Relaxed surfaces of Sr2PtTiO6 (I4/m)

Miller indices refer to the conventional cell with roughly a = 5.6 Å, c = 8.0 Å. A slab's termination, or an adsorbate's site, needn't be the most stable one. Unless it was free, the lattice is the bulk crystal's, which may come from another functional.

A (001) slab (18 O, 3 Pt, 6 Sr and 3 Ti atoms), relaxed in r2SCAN with the first 10 atoms held:
30
Lattice="5.5284 0 0 0 5.5284 0 0 0 25.3149" pbc="T T F"
Ti 0 0 11.656
O 1.552 1.173 11.656
O 4.356 1.552 11.656
Pt 2.764 2.764 11.656
O 1.173 3.977 11.656
O 3.977 4.356 11.656
O 0 0 13.61
Sr 2.764 0 13.634
Sr 0 2.764 13.634
O 2.764 2.764 13.659
Pt 0 0 7.715
O 1.395 1.429 7.735
O 4.1 1.395 7.735
O 1.429 4.133 7.735
O 4.133 4.1 7.735
Ti 2.764 2.764 7.832
Sr 2.764 0 9.501
Sr 0 2.764 9.501
O 0 0 9.633
O 2.764 2.764 9.68
Pt 0 0 15.659
O 3.982 1.25 15.651
O 1.25 1.547 15.651
Ti 2.764 2.764 15.684
O 4.279 3.982 15.651
O 1.547 4.279 15.651
Sr 2.764 0 17.422
Sr 0 2.764 17.422
O 2.764 2.764 17.586
O 0 0 17.686

A (100) slab (24 O, 4 Pt, 8 Sr and 4 Ti atoms), relaxed in r2SCAN:
40
Lattice="5.5284 0 0 0 7.9125 0 0 0 26.1181" pbc="T T F"
O 3.879 0 7.732
O 1.629 3.956 7.935
Pt 5.381 0 8.889
Sr 2.797 1.957 8.853
O 5.416 2.033 8.888
O 5.416 5.879 8.888
Sr 2.797 5.955 8.853
Ti 0.229 3.956 8.978
O 1.67 0 10.049
O 3.908 3.956 10.046
O 4.518 0 10.633
O 1.108 3.956 10.594
Ti 2.66 0 11.65
O 2.77 1.949 11.654
Sr 5.479 1.998 11.704
Pt 2.773 3.956 11.678
Sr 5.479 5.914 11.704
O 2.77 5.964 11.654
O 1.198 0 12.804
O 4.349 3.956 12.907
O 3.944 0 13.211
O 1.566 3.956 13.314
Pt 5.52 0 14.441
Sr 2.813 1.958 14.414
Sr 2.813 5.955 14.414
O 5.523 2.007 14.464
Ti 0.104 3.956 14.468
O 5.523 5.905 14.464
O 1.656 0 15.524
O 3.774 3.956 15.485
O 4.384 0 16.072
O 1.094 3.956 16.07
Ti 2.535 0 17.14
O 2.877 1.923 17.23
Pt 2.911 3.956 17.229
O 2.877 5.989 17.23
Sr 5.495 1.999 17.265
Sr 5.495 5.913 17.265
O 1.136 0 18.183
O 4.414 3.956 18.386

A (110) slab (18 O, 3 Pt, 6 Sr and 3 Ti atoms), relaxed in r2SCAN with the first 10 atoms held:
30
Lattice="5.5618 0 0 -0.0665 5.5614 0 0 0 25.4691" pbc="T T F"
O 4.102 4.151 11.609
Pt 0 0 11.877
O 4.137 1.407 11.877
Ti 2.748 2.781 11.877
O 1.358 4.154 11.877
O 1.394 1.41 12.145
Sr 2.781 0 13.832
Sr -0.033 2.781 13.832
O 2.936 2.971 13.803
O 5.307 5.371 13.86
O 1.329 1.345 7.78
O 4.169 1.35 8.019
Pt 2.736 2.769 7.985
O 1.3 4.185 8.019
Ti 0.042 0.043 8.081
O 4.138 4.187 8.153
Sr 5.508 2.79 9.754
Sr 2.724 5.541 9.754
O 0.188 0.191 9.917
O 2.531 2.562 9.887
O 1.352 1.368 15.616
O 4.161 1.371 15.83
Pt 2.746 2.779 15.836
O 1.321 4.178 15.83
Ti 5.477 5.543 15.865
O 4.132 4.182 16.064
Sr 2.717 0.045 17.56
Sr 0.012 2.717 17.56
O 0.133 0.135 17.742
O 2.622 2.654 17.85

A (103) slab (30 O, 5 Pt, 10 Sr and 5 Ti atoms), relaxed in r2SCAN with the first 16 atoms held:
50
Lattice="5.5284 0 0 -2.7642 9.188 0 0 0 27.2122" pbc="T T F"
Pt 2.764 4.198 11.776
O 4.356 3.104 12.298
O 0 7.534 12.349
Sr 2.764 7.545 12.371
O 1.552 2.762 12.461
Ti 0 1.703 12.966
O 3.977 0.645 13.471
O 1.173 0.303 13.634
Sr 0 5.05 13.561
O 2.764 5.061 13.583
Pt 0 8.397 14.156
O 0 2.545 14.729
O 1.591 7.302 14.678
Sr 2.764 2.555 14.751
O -1.213 6.96 14.841
Ti 2.764 5.902 15.346
O 2.954 3.663 7.302
Ti 2.74 2.368 8.402
O 1.103 1.537 8.611
Sr 2.836 5.718 8.737
O 0.093 5.628 8.897
O 4.031 1.207 8.967
Pt 0.043 0.042 9.371
O -1.183 8.018 9.719
O 2.698 3.436 9.933
O 1.648 7.712 10.006
Sr -0.008 3.409 10.052
Ti 0.043 6.643 10.348
O -1.568 5.629 11.06
O 0.041 0.746 11.172
Sr 2.767 0.674 11.205
O 1.171 5.299 11.334
O 1.155 4.867 15.862
Sr -2.724 9.184 15.92
O 3.896 4.419 16.042
O 2.717 0.043 16.063
Pt 0.001 3.432 16.576
O 2.818 6.69 17.027
Sr -0.008 6.804 17.033
O 1.621 2.393 17.134
O 4.441 1.858 17.266
Ti 2.801 1.195 17.923
Sr 2.751 4.568 18.311
O 0 4.376 18.366
O 1.073 0.116 18.548
O 0.915 8.624 18.632
Pt 2.58 8.141 19.257
O 2.95 2.187 19.428
Sr 0.008 2.221 19.475
O 2.828 6.603 20.124

A (121) slab (30 O, 5 Pt, 10 Sr and 5 Ti atoms), relaxed in r2SCAN with the first 20 atoms held:
50
Lattice="5.5618 0 0 2.6811 9.2126 0 0 0 27.0718" pbc="T T F"
Ti 5.562 1.659 11.596
O 1.39 0.415 12.179
Sr 5.529 5.006 12.186
O 2.559 4.846 12.292
O 4.208 0.532 12.42
Pt 5.495 8.353 12.776
O 4.102 6.963 13.132
O 5.75 2.649 13.259
Sr 2.781 2.488 13.366
O 6.92 7.079 13.373
Ti 2.748 5.836 13.956
O 4.137 4.592 14.538
Sr 2.714 9.183 14.546
O 5.307 9.022 14.652
O 1.394 4.708 14.78
Pt 5.562 3.318 15.136
O 4.168 1.927 15.492
O 2.936 6.825 15.619
O 1.424 2.043 15.733
Sr 5.529 6.665 15.726
O 4.725 6.922 7.606
O 1.201 0.634 7.67
Pt 3.39 8.132 7.93
Sr 5.678 2.937 8.648
O 3.108 3.135 8.647
O 7.309 7.617 8.567
Ti 5.599 6.513 9.333
O 6.762 5.166 9.613
Sr 2.833 0.918 9.798
O 5.313 0.836 9.995
O 4.133 5.62 9.952
Pt 2.806 4.126 10.343
O 1.475 2.737 10.795
O 5.672 7.679 10.793
O 4.272 3.061 11.112
Sr 2.715 7.623 11.076
Ti 2.815 0.86 16.392
Sr 2.78 4.125 16.807
O 6.824 8.671 16.894
O 5.364 4.015 17.012
O 4.097 8.918 17.12
Pt 2.757 7.547 17.601
O 2.992 1.712 18.011
O 7.015 6.089 18.102
Sr 5.583 1.652 18.21
O 4.237 6.343 18.298
Ti 5.564 5.049 18.531
Sr 5.577 8.452 19.107
O 2.552 8.562 19.309
O 5.681 3.773 19.666

A (103) slab (120 O, 20 Pt, 40 Sr and 20 Ti atoms), relaxed in r2SCAN with the first 64 atoms held:
200
Lattice="5.5284 0 0 0 36.7521 0 0 0 27.4654" pbc="T T F"
Pt 2.764 4.198 11.939
Pt 0 13.386 11.939
Pt 2.764 22.574 11.939
Pt 0 31.762 11.939
O 4.356 3.104 12.461
O 0 7.534 12.512
Sr 2.764 7.545 12.534
O 1.591 12.292 12.461
Sr 0 16.733 12.534
O 2.764 16.722 12.512
O 4.356 21.48 12.461
O 0 25.911 12.512
Sr 2.764 25.921 12.534
O 1.591 30.668 12.461
Sr 0 35.109 12.534
O 2.764 35.099 12.512
O 1.552 2.762 12.624
O 4.316 11.95 12.624
O 1.552 21.138 12.624
O 4.316 30.326 12.624
Ti 0 1.703 13.129
Ti 2.764 10.892 13.129
Ti 0 20.08 13.129
Ti 2.764 29.268 13.129
O 3.977 0.645 13.634
O 1.213 9.833 13.634
O 3.977 19.021 13.634
O 1.213 28.209 13.634
Sr 0 5.05 13.724
O 2.764 5.061 13.746
O 0 14.249 13.746
Sr 2.764 14.238 13.724
Sr 0 23.426 13.724
O 2.764 23.437 13.746
O 0 32.625 13.746
Sr 2.764 32.614 13.724
O 1.173 0.303 13.797
O 3.937 9.491 13.797
O 1.173 18.679 13.797
O 3.937 27.867 13.797
Pt 0 8.397 14.319
Pt 2.764 17.585 14.319
Pt 0 26.773 14.319
Pt 2.764 35.961 14.319
O 1.591 7.302 14.841
O 4.356 16.49 14.841
O 1.591 25.678 14.841
O 4.356 34.866 14.841
O 0 2.545 14.892
Sr 2.764 2.555 14.914
Sr 0 11.743 14.914
O 2.764 11.733 14.892
O 0 20.921 14.892
Sr 2.764 20.931 14.914
Sr 0 30.119 14.914
O 2.764 30.109 14.892
O 4.316 6.96 15.004
O 1.552 16.148 15.004
O 4.316 25.336 15.004
O 1.552 34.524 15.004
Ti 2.764 5.902 15.509
Ti 0 15.09 15.509
Ti 2.764 24.278 15.509
Ti 0 33.466 15.509
O 2.855 3.709 7.467
O 0.112 12.879 7.452
O 2.929 22.036 7.458
O 0.162 31.24 7.471
O 2.795 8.032 7.795
O 0.032 35.594 7.791
Sr 5.52 8.184 7.895
Sr 2.754 35.743 7.893
Ti 2.698 2.377 8.536
Ti 5.473 11.56 8.534
O 1.13 1.43 8.629
O 3.912 10.608 8.649
Ti 2.737 20.739 8.561
Ti 5.477 29.931 8.555
O 3.823 29.12 8.734
O 3.933 1.025 8.831
O 1.108 19.9 8.789
Sr 2.776 5.798 8.876
O 1.176 10.217 8.852
Sr 0.071 14.888 8.91
Sr 2.823 24.083 8.902
Sr 0.01 33.357 8.871
O 0.011 5.896 8.966
O 2.83 14.776 9.034
O 0.067 24.01 9.04
O 2.782 33.446 8.988
O 4.032 19.574 9.112
O 1.236 28.742 9.078
Pt 2.766 9.143 9.448
Pt 5.527 36.715 9.439
Pt 0.036 18.4 9.529
Pt 2.788 27.61 9.515
O 1.576 17.191 9.875
O 4.342 26.416 9.911
O 4.372 8.135 10.08
O 5.521 12.517 10.125
O 2.707 21.805 10.093
O 5.454 30.937 10.12
O 1.606 35.705 10.08
O 2.752 3.277 10.152
Sr 5.511 3.321 10.24
O 1.556 7.767 10.249
O 4.401 16.883 10.157
Sr 5.52 21.775 10.217
O 1.644 26.087 10.166
Sr 2.714 31.001 10.165
O 4.321 35.337 10.245
Sr 2.779 12.497 10.263
Ti 2.796 15.78 10.477
Ti 0.03 25.018 10.489
Ti 0.008 6.631 10.652
Ti 2.78 34.227 10.674
O 3.963 5.614 11.199
O 1.191 14.829 11.22
O 3.961 24.008 11.222
O 1.203 33.174 11.205
O 5.511 0.954 11.307
O 2.75 10.121 11.326
Sr 2.767 19.035 11.34
O 0.031 19.124 11.324
O 2.791 28.341 11.307
Sr 2.779 0.763 11.422
O 1.156 5.248 11.402
Sr 0.019 9.929 11.418
Sr 0 28.257 11.354
O 3.93 32.833 11.43
O 3.925 14.473 11.463
O 1.171 23.676 11.475
O 1.153 4.874 16.007
O 3.901 14.072 16.029
O 1.171 23.194 16.011
O 3.95 32.369 15.983
Sr 0.042 0.007 16.079
Sr 2.799 9.186 16.069
Sr 0.01 18.386 16.068
Sr 2.778 27.584 16.072
O 2.718 0.066 16.189
O 3.898 4.429 16.193
O 5.476 9.236 16.212
O 1.127 13.625 16.208
O 3.912 22.806 16.174
O 0.04 27.626 16.231
O 1.156 31.985 16.155
O 2.794 18.407 16.254
Pt 0.003 3.438 16.729
Pt 2.755 12.618 16.729
Pt 5.51 21.818 16.801
Pt 2.759 31.014 16.8
O 2.811 6.693 17.187
Sr 5.522 6.796 17.196
O 0.039 15.886 17.164
O 2.783 25.049 17.17
O 0.031 34.224 17.193
Sr 2.786 34.351 17.2
O 1.629 2.413 17.292
O 4.376 11.59 17.286
Sr 2.703 15.91 17.269
Sr 5.501 25.108 17.274
O 4.445 1.871 17.426
O 1.668 11.048 17.417
O 1.623 20.777 17.396
O 4.403 29.98 17.401
O 4.276 20.357 17.52
O 1.523 29.559 17.535
Ti 2.764 19.405 17.812
Ti 0.008 28.6 17.806
Ti 2.806 1.208 18.087
Ti 0.025 10.388 18.077
O 5.474 22.927 18.444
O 2.726 32.132 18.431
O 0.004 4.392 18.525
Sr 2.756 4.569 18.474
O 2.747 13.581 18.527
Sr 5.466 13.766 18.476
O 1.109 18.355 18.489
Sr 2.745 22.971 18.485
O 3.886 27.553 18.465
Sr 0.054 32.138 18.484
O 1.084 0.14 18.683
O 3.828 9.32 18.701
O 0.904 8.636 18.787
O 3.688 36.213 18.77
O 0.814 27.396 19.148
O 3.57 18.227 19.181
Pt 2.572 8.156 19.41
Pt 5.264 17.524 19.37
Pt 2.52 26.722 19.359
Pt 5.354 35.732 19.399
Sr 0.017 2.236 19.636
O 2.952 2.201 19.588
O 0.176 11.389 19.577
Sr 2.749 11.417 19.634
O 5.444 15.897 20.083
O 2.722 25.108 20.082
O 2.823 6.623 20.278
O 0.083 34.206 20.268

A (001) slab (36 O, 6 Pt, 12 Sr and 6 Ti atoms), relaxed in r2SCAN with the first 28 atoms held:
60
Lattice="5.5284 0 0 0 11.0569 0 0 0 27.3173" pbc="T T F"
O 0 0 11.705
Sr 2.764 0 11.681
Sr 0 2.764 11.681
O 2.764 2.764 11.656
O 0 5.528 11.705
Sr 2.764 5.528 11.681
Sr 0 8.293 11.681
O 2.764 8.293 11.656
Ti 0 0 13.659
O 1.552 1.173 13.659
O 4.356 1.552 13.659
Pt 2.764 2.764 13.659
O 1.173 3.977 13.659
O 3.977 4.356 13.659
Ti 0 5.528 13.659
O 1.552 6.701 13.659
O 4.356 7.08 13.659
Pt 2.764 8.293 13.659
O 1.173 9.505 13.659
O 3.977 9.884 13.659
O 0 0 15.612
Sr 2.764 0 15.637
Sr 0 2.764 15.637
O 0 5.528 15.612
Sr 2.764 5.528 15.637
Sr 0 8.293 15.637
O 2.764 2.764 15.661
O 2.764 8.293 15.661
O 5.526 0.238 7.663
O 2.77 2.567 7.748
Sr 0.006 2.674 7.938
Sr 2.775 0.106 7.962
Ti 2.768 2.894 9.527
O 4.22 4.106 9.619
O 1.393 4.184 9.604
Pt 0.002 5.608 9.586
O 4.097 9.634 9.582
O 1.5 9.708 9.593
Pt 0 11.037 9.635
O 4.087 6.932 9.667
O 1.369 7.011 9.662
O 1.346 1.432 9.755
O 4.108 1.356 9.758
Ti 2.766 8.237 9.831
Ti 2.763 2.82 17.486
O 1.442 4.124 17.65
O 4.182 9.625 17.562
O 1.421 9.701 17.559
Pt 0 0.019 17.682
O 4.029 1.349 17.724
O 1.431 1.423 17.735
O 4.159 4.046 17.655
Pt 5.527 5.449 17.731
O 4.135 6.873 17.714
O 1.308 6.95 17.698
Ti 2.761 8.163 17.79
Sr 5.523 8.383 19.379
Sr 2.753 10.951 19.355
O 2.759 8.49 19.57
O 0.002 10.819 19.654
